Relaxed structures from a DFT study of a free-standing (-111) film of 5 cation layers cut from monoclinic (P21/c) Hf0.5Zr0.5O2; Hf and Zr in alternate planes, with 1 × (O added as a peroxide) on each face per 44 Å² cell

They can include metastable forms, forms that only their symmetry keeps from distorting, and reference structures, such as a clean host or a free molecule. Many lattices were held, and may come from another functional. Learned potentials proposed many of the starting structures, and made any amorphous part.

A film (10 Hf, 42 O and 10 Zr atoms), relaxed in r2SCAN+rVV10:
62
Lattice="6.7262 0 0 3.2387 6.5365 0 0 0 29.6" pbc="T T F"
O 4.388 6.259 6.991
O 8.498 4.306 7.255
O 5.549 3.485 7.721
O 0.051 0.099 7.905
Zr 3.564 4.417 8.079
O 3.379 2.312 8.193
Hf 5.301 1.613 8.493
O 7.279 6.481 8.496
Zr 2.086 0.792 8.666
Hf 7.167 4.421 8.714
O 7.327 2.248 9.181
O 5.133 5.386 9.439
O 2.356 4.521 9.741
O 5.115 1.892 10.421
O 2.378 1.12 10.784
O 6.888 4.225 10.98
Zr 7.119 2.048 11.322
O 3.429 6.533 11.414
Hf 5.381 5.607 11.549
Zr 8.853 4.979 11.726
O 4.085 4.061 11.902
Hf 3.842 2.039 12.042
O 7.333 6.393 12.31
O 1.897 2.945 12.54
O 5.795 2.127 12.891
O 5.149 6.07 13.558
O 9.092 5.252 13.955
O 3.618 1.835 14.16
Zr 7.099 6.161 14.474
O 6.915 4.117 14.562
Hf 2.127 3.251 14.729
Zr 5.61 2.567 14.889
O 0.843 1.68 15.031
Hf 3.87 6.19 15.147
O 4.097 3.996 15.456
O 5.385 0.566 15.685
O 5.799 6.249 16.05
O 1.918 3.649 16.724
O 5.854 2.874 17.099
O 3.62 5.972 17.303
Zr 3.889 3.776 17.581
O 3.674 1.738 17.69
Hf 5.61 0.839 17.884
Zr 2.35 0.218 18.068
O 7.568 5.8 18.177
Hf 7.346 3.766 18.308
O 0.82 1.6 18.637
O 5.371 4.695 18.856
O 2.594 3.896 19.202
O 5.345 1.263 19.868
O 2.627 0.425 20.178
O 7.116 3.572 20.444
Zr 7.258 1.387 20.942
Hf 5.647 5.014 20.937
Zr 2.434 4.194 21.147
O 3.723 5.842 21.135
O 4.379 3.464 21.396
Hf 4.13 1.378 21.498
O 7.651 5.723 21.716
O 2.205 2.315 21.915
O 5.927 1.464 22.368
O 6.53 6.104 22.609

A film (10 Hf, 42 O and 10 Zr atoms), relaxed in r2SCAN+rVV10:
62
Lattice="6.7262 0 0 3.2387 6.5365 0 0 0 29.3" pbc="T T F"
O 4.388 6.249 6.976
O 8.498 4.298 7.242
O 5.55 3.477 7.707
O 0.052 0.089 7.893
Zr 3.565 4.407 8.063
O 3.38 2.3 8.168
Hf 5.302 1.603 8.478
O 7.281 6.471 8.487
Zr 2.087 0.782 8.651
Hf 7.168 4.411 8.702
O 7.329 2.239 9.166
O 5.134 5.376 9.425
O 2.359 4.505 9.728
O 5.116 1.888 10.406
O 2.38 1.112 10.769
O 6.891 4.217 10.966
Zr 7.12 2.04 11.308
O 3.43 6.525 11.395
Hf 5.383 5.599 11.534
Zr 8.855 4.971 11.71
O 4.087 4.054 11.89
Hf 3.845 2.031 12.027
O 7.333 6.385 12.295
O 1.899 2.936 12.527
O 5.797 2.116 12.878
O 5.149 6.065 13.544
O 9.094 5.243 13.938
O 3.62 1.828 14.146
O 6.915 4.109 14.543
Zr 7.1 6.152 14.459
Hf 2.129 3.242 14.712
Zr 5.606 2.565 14.88
O 0.845 1.673 15.028
Hf 3.873 6.178 15.134
O 4.091 3.989 15.453
O 5.386 0.555 15.668
O 5.8 6.238 16.036
O 1.915 3.664 16.705
O 5.847 2.867 17.075
O 3.623 5.962 17.297
Zr 3.872 3.771 17.597
O 3.661 1.738 17.663
Hf 5.617 0.839 17.85
Zr 2.35 0.216 18.053
O 7.568 5.809 18.17
Hf 7.355 3.759 18.274
O 0.828 1.603 18.604
O 5.399 4.677 18.829
O 2.557 3.909 19.221
O 5.339 1.317 19.813
O 2.604 0.43 20.178
O 7.104 3.511 20.429
O 3.612 5.834 20.728
Hf 5.682 4.982 20.89
Zr 7.28 1.423 20.958
Zr 2.271 4.213 21.209
Hf 4.144 1.397 21.396
O 4.32 3.496 21.351
O 7.477 5.67 21.758
O 2.196 2.309 21.946
O 4.211 6.025 22.082
O 5.889 1.472 22.324

A film (10 Hf, 42 O and 10 Zr atoms), relaxed in r2SCAN+rVV10:
62
Lattice="6.7262 0 0 3.2387 6.5365 0 0 0 29.3" pbc="T T F"
O 8.525 4.293 6.986
O 6.7 6.248 7.19
O 5.54 3.492 7.378
O 0.197 0.171 7.558
O 3.423 2.282 7.918
Zr 3.539 4.41 7.869
Hf 5.45 1.612 8.134
Zr 2.036 0.83 8.398
Hf 7.127 4.39 8.38
O 7.367 6.494 8.501
O 7.327 2.32 8.893
O 5.13 5.383 9.142
O 2.347 4.486 9.478
O 5.138 1.872 10.095
O 2.347 1.137 10.492
O 6.871 4.226 10.703
Zr 7.099 2.057 11.048
O 3.417 6.53 11.118
Hf 5.368 5.609 11.253
Zr 8.835 4.982 11.449
O 4.083 4.06 11.611
Hf 3.845 2.042 11.719
O 7.318 6.403 12.009
O 1.892 2.951 12.253
O 5.783 2.116 12.6
O 5.135 6.08 13.264
O 9.079 5.261 13.661
O 3.611 1.842 13.855
Zr 7.085 6.172 14.177
O 6.902 4.123 14.256
Hf 2.117 3.254 14.43
Zr 5.595 2.576 14.597
O 7.558 1.688 14.742
Hf 3.857 6.198 14.853
O 4.083 4.003 15.159
O 5.371 0.574 15.391
O 5.787 6.252 15.755
O 1.904 3.663 16.427
O 5.841 2.885 16.802
O 3.607 5.981 17.009
Zr 3.875 3.786 17.285
O 3.66 1.747 17.388
Hf 5.597 0.849 17.59
Zr 2.337 0.229 17.772
O 7.555 5.811 17.886
Hf 7.333 3.775 18.011
O 0.807 1.611 18.341
O 5.358 4.705 18.56
O 2.581 3.902 18.907
O 5.33 1.28 19.572
O 2.613 0.437 19.882
O 7.103 3.583 20.149
Zr 7.245 1.399 20.648
Hf 5.633 5.025 20.641
O 3.708 5.854 20.834
Zr 2.419 4.206 20.851
O 4.365 3.477 21.106
Hf 4.116 1.391 21.202
O 7.636 5.734 21.421
O 2.191 2.326 21.622
O 5.913 1.475 22.072
O 6.514 6.116 22.314
